Relaxed structures: Pm-3m PdCu3(110) on Pnnm NiSb2(010)

1 cell of PdCu3(110) on 1 of NiSb2(010), with [001] along [001]; the film is strained by +5.0% and −0.2% in the plane and −1.5% along its normal. The learned potential PET-MAD placed the film on the substrate, for up to three pairs of terminations. DFT then relaxed up to 6 Å on each side of the interface, with the rest of the substrate held and the rest of the film rigid, and the same atoms of each slab alone.

The interface (15 Cu, 4 Ni, 5 Pd and 8 Sb atoms), relaxed in r2SCAN+rVV10:
32
Lattice="3.848 0 0 0 5.172 0 0 0 38.4" pbc="T T F"
Sb 3.846 3.718 7.332
Ni 1.922 2.536 8.437
Sb 0 0.966 8.963
Sb 1.923 3.743 10.56
Ni 3.847 0.005 11.405
Sb 1.924 1.45 12.279
Sb 3.847 4.058 13.656
Ni 1.923 2.607 14.529
Sb 3.847 1.171 15.398
Sb 1.922 3.762 16.828
Ni 3.846 5.163 17.598
Sb 1.922 1.433 18.567
Pd 3.844 3.195 19.716
Cu 3.845 0.536 20.026
Cu 1.92 4.422 21.133
Cu 1.918 1.885 21.203
Cu 3.841 3.135 22.351
Pd 3.843 0.538 22.473
Cu 1.919 1.833 23.694
Cu 1.919 4.396 23.674
Cu 3.843 0.525 24.936
Pd 3.843 3.111 24.936
Cu 1.919 1.818 26.212
Cu 1.919 4.404 26.212
Pd 3.844 0.525 27.468
Cu 3.843 3.111 27.479
Cu 1.919 1.823 28.686
Cu 1.919 4.398 28.686
Pd 3.842 3.111 30.05
Cu 3.842 0.526 30.059
Cu 1.917 1.771 31.082
Cu 1.917 4.451 31.082

The slab of Pnnm NiSb2(010) alone (4 Ni and 8 Sb atoms), relaxed in r2SCAN+rVV10:
12
Lattice="3.848 0 0 0 5.172 0 0 0 25.6" pbc="T T F"
Sb 3.846 3.718 7.165
Ni 1.922 2.536 8.271
Sb 0 0.966 8.797
Sb 1.923 3.743 10.394
Ni 3.847 0.005 11.239
Sb 1.924 1.45 12.113
Sb 3.847 4.046 13.49
Ni 1.923 2.59 14.355
Sb 3.847 1.172 15.261
Sb 1.923 3.518 16.817
Ni 3.847 5.07 17.366
Sb 1.923 1.08 18.445

The strained slab of Pm-3m PdCu3(110) alone (15 Cu and 5 Pd atoms), relaxed in r2SCAN+rVV10:
20
Lattice="3.848 0 0 0 5.172 0 0 0 25.6" pbc="T T F"
Pd 3.841 3.114 7.228
Cu 3.839 0.527 7.265
Cu 1.916 1.822 8.412
Cu 1.917 4.41 8.41
Pd 3.841 0.532 9.725
Cu 3.841 3.118 9.712
Cu 1.917 1.826 10.975
Cu 1.917 4.41 10.975
Cu 3.841 0.531 12.226
Pd 3.841 3.118 12.226
Cu 1.917 1.825 13.502
Cu 1.917 4.41 13.502
Pd 3.842 0.531 14.757
Cu 3.841 3.117 14.769
Cu 1.917 1.829 15.976
Cu 1.918 4.404 15.976
Cu 3.841 0.532 17.349
Pd 3.84 3.118 17.34
Cu 1.916 1.777 18.372
Cu 1.916 4.457 18.372

The interface (15 Cu, 4 Ni, 5 Pd and 8 Sb atoms), relaxed in r2SCAN+rVV10:
32
Lattice="3.848 0 0 0 5.172 0 0 0 38.4" pbc="T T F"
Sb 3.846 3.718 7.317
Ni 1.922 2.536 8.422
Sb 0 0.966 8.949
Sb 1.923 3.743 10.545
Ni 3.847 0.005 11.391
Sb 1.924 1.45 12.264
Sb 0.003 4.066 13.639
Ni 1.928 2.614 14.515
Sb 0.005 1.163 15.374
Sb 1.931 3.755 16.811
Ni 0.008 5.156 17.604
Sb 1.933 1.392 18.519
Cu 0.012 3.522 19.716
Cu 0.011 0.752 20.048
Pd 1.936 2.259 21.056
Cu 1.935 4.791 21.052
Cu 0.012 3.642 22.297
Cu 0.013 1.078 22.426
Cu 1.937 2.381 23.597
Pd 1.937 4.953 23.588
Cu 0.013 1.082 24.851
Cu 0.013 3.668 24.851
Pd 1.937 2.375 26.127
Cu 1.937 4.961 26.127
Cu 0.013 1.082 27.377
Cu 0.012 3.667 27.377
Cu 1.935 2.374 28.643
Pd 1.938 4.96 28.63
Cu 0.012 1.079 29.941
Cu 0.014 3.666 29.943
Pd 1.937 2.37 31.126
Cu 1.937 4.956 31.089

The strained slab of Pm-3m PdCu3(110) alone (15 Cu and 5 Pd atoms), relaxed in r2SCAN+rVV10:
20
Lattice="3.848 0 0 0 5.172 0 0 0 25.6" pbc="T T F"
Cu 0.017 1.001 7.228
Cu 0.017 3.68 7.228
Cu 1.941 4.928 8.249
Pd 1.942 2.341 8.259
Cu 0.018 1.053 9.624
Cu 0.018 3.629 9.623
Cu 1.941 2.341 10.829
Pd 1.943 4.927 10.841
Cu 0.018 1.048 12.097
Cu 0.018 3.634 12.097
Pd 1.942 2.341 13.373
Cu 1.942 4.927 13.373
Cu 0.018 1.048 14.623
Cu 0.018 3.634 14.623
Cu 1.941 2.34 15.889
Pd 1.943 4.926 15.877
Cu 0.018 1.044 17.188
Cu 0.019 3.632 17.189
Cu 1.942 4.922 18.336
Pd 1.942 2.336 18.372
